Relaxed crystal structures

NaLi(BH4)2 (P3m1), relaxed in HSE06:
{"group": "P3m1", "cell": {"a": 4.277, "c": 6.577}, "sites": [["Na", "1a", 0, 0, 0], ["Li", "1b", "1/3", "2/3", 0.4795], ["B", "1b", "1/3", "2/3", 0.8163], ["B", "1c", "2/3", "1/3", 0.3127], ["H", "1b", "1/3", "2/3", 1.0014], ["H", "1c", "2/3", "1/3", 0.1281], ["H", "3d", 0.4879, 0.5121, 0.7541], ["H", "3d", 0.8218, 0.1782, 0.3765]]}

Na2PdH4 (I4/mmm), relaxed in HSE06:
{"group": "I4/mmm", "cell": {"a": 5.32, "c": 6.542}, "sites": [["Na", "4d", 0, 0.5, 0.25], ["Pd", "2a", 0, 0, 0], ["H", "8h", 0.2178, 0.2178, 0]]}

NaBaPdH3 (P63/mmc), relaxed in HSE06:
{"group": "P6_3/mmc", "cell": {"a": 6.061, "c": 6.057}, "sites": [["Na", "2a", 0, 0, 0], ["Ba", "2c", "1/3", "2/3", 0.25], ["Pd", "2d", "1/3", "2/3", 0.75], ["H", "6h", 0.1684, 0.3368, 0.75]]}

Na2PdPtH6 (Fm-3m), relaxed in HSE06:
{"group": "Fm-3m", "cell": {"a": 7.246}, "sites": [["Na", "8c", 0.25, 0.25, 0.25], ["Pt", "4a", 0, 0, 0], ["Pd", "4b", 0.5, 0.5, 0.5], ["H", "24e", 0.2355, 0, 0]]}

Na2PdH3 (P4/mmm), relaxed in HSE06:
{"group": "P4/mmm", "cell": {"a": 5.057, "c": 7.451}, "sites": [["Na", "4i", 0, 0.5, 0.2231], ["Pd", "1a", 0, 0, 0], ["Pd", "1d", 0.5, 0.5, 0.5], ["H", "4j", 0.2277, 0.2277, 0], ["H", "2h", 0.5, 0.5, 0.278]]}

Na2PdH3 (Immm), no spin, relaxed in HSE06:
{"group": "Immm", "cell": {"a": 3.627, "b": 3.656, "c": 11.283}, "sites": [["Na", "4i", 0, 0, 0.3596], ["Pd", "2a", 0, 0, 0], ["H", "2d", 0.5, 0, 0.5], ["H", "4i", 0, 0, 0.1501]]}

NaBaPtH3 (P63/mmc), relaxed in HSE06:
{"group": "P6_3/mmc", "cell": {"a": 6.06, "c": 6.15}, "sites": [["Na", "2a", 0, 0, 0], ["Ba", "2c", "1/3", "2/3", 0.25], ["Pt", "2d", "1/3", "2/3", 0.75], ["H", "6h", 0.1715, 0.343, 0.75]]}

Na2PtH2 (I4/mmm), no spin, relaxed in HSE06:
{"group": "I4/mmm", "cell": {"a": 3.614, "c": 11.048}, "sites": [["Na", "4e", 0, 0, 0.3646], ["Pt", "2a", 0, 0, 0], ["H", "4e", 0, 0, 0.1504]]}

Na2PdH3 (Cmmm), relaxed in HSE06:
{"group": "Cmmm", "cell": {"a": 7.69, "b": 7.08, "c": 6.624}, "sites": [["Na", "8m", 0.25, 0.25, 0.2472], ["Pd", "2a", 0, 0, 0], ["Pd", "2c", 0.5, 0, 0.5], ["H", "4g", 0.2126, 0, 0], ["H", "4i", 0, 0.2315, 0], ["H", "4h", 0.2822, 0, 0.5]]}

Na2PtH3 (P4/mmm), relaxed in HSE06:
{"group": "P4/mmm", "cell": {"a": 5.041, "c": 7.253}, "sites": [["Na", "4i", 0, 0.5, 0.2329], ["Pt", "1a", 0, 0, 0], ["Pt", "1d", 0.5, 0.5, 0.5], ["H", "4j", 0.2296, 0.2296, 0], ["H", "2h", 0.5, 0.5, 0.2731]]}

Na2PtH4 (P4/mmm), relaxed in HSE06:
{"group": "P4/mmm", "cell": {"a": 5.181, "c": 3.357}, "sites": [["Na", "2e", 0, 0.5, 0.5], ["Pt", "1a", 0, 0, 0], ["H", "4j", 0.2248, 0.2248, 0]]}

Na2PdH4 (P4/mmm), relaxed in HSE06:
{"group": "P4/mmm", "cell": {"a": 5.254, "c": 3.31}, "sites": [["Na", "2e", 0, 0.5, 0.5], ["Pd", "1a", 0, 0, 0], ["H", "4j", 0.221, 0.221, 0]]}

NaLiPdH4 (Pmmm), relaxed in HSE06:
{"group": "Pmmm", "cell": {"a": 5.27, "b": 4.819, "c": 3.119}, "sites": [["Na", "1d", 0.5, 0, 0.5], ["Li", "1g", 0, 0.5, 0.5], ["Pd", "1a", 0, 0, 0], ["H", "4y", 0.2161, 0.2444, 0]]}

KNaPtH4 (Pmmm), relaxed in HSE06:
{"group": "Pmmm", "cell": {"a": 5.113, "b": 5.858, "c": 3.613}, "sites": [["Na", "1d", 0.5, 0, 0.5], ["K", "1g", 0, 0.5, 0.5], ["Pt", "1a", 0, 0, 0], ["H", "4y", 0.2289, 0.1983, 0]]}

Na2PdH3 (Cmmm), relaxed in HSE06:
{"group": "Cmmm", "cell": {"a": 7.508, "b": 7.074, "c": 6.63}, "sites": [["Na", "8m", 0.25, 0.25, 0.2476], ["Pd", "2a", 0, 0, 0], ["Pd", "2d", 0, 0, 0.5], ["H", "4g", 0.2182, 0, 0], ["H", "4i", 0, 0.2323, 0], ["H", "4h", 0.2242, 0, 0.5]]}

Na2PdH3 (Fmm2), relaxed in HSE06:
{"group": "Fmm2", "cell": {"a": 7.622, "b": 7.072, "c": 13.252}, "sites": [["Na", "8b", 0.25, 0.25, 0.124], ["Na", "8b", 0.25, 0.25, 0.3767], ["Pd", "4a", 0, 0, 0.0047], ["Pd", "4a", 0, 0, 0.2463], ["H", "8d", 0.2147, 0, 0.0011], ["H", "8c", 0, 0.232, 0.0014], ["H", "8d", 0.22, 0, 0.2484]]}

NaBaPtH5 (Pmmm), relaxed in HSE06:
{"group": "Pmmm", "cell": {"a": 5.278, "b": 5.507, "c": 4.046}, "sites": [["Na", "1d", 0.5, 0, 0.5], ["Ba", "1g", 0, 0.5, 0.5], ["Pt", "1a", 0, 0, 0], ["H", "4y", 0.2233, 0.208, 0], ["H", "1h", 0.5, 0.5, 0.5]]}

NaSrPtH3 (P63/mmc), relaxed in HSE06:
{"group": "P6_3/mmc", "cell": {"a": 5.81, "c": 6.158}, "sites": [["Na", "2a", 0, 0, 0], ["Sr", "2c", "1/3", "2/3", 0.25], ["Pt", "2d", "1/3", "2/3", 0.75], ["H", "6h", 0.1664, 0.3328, 0.75]]}
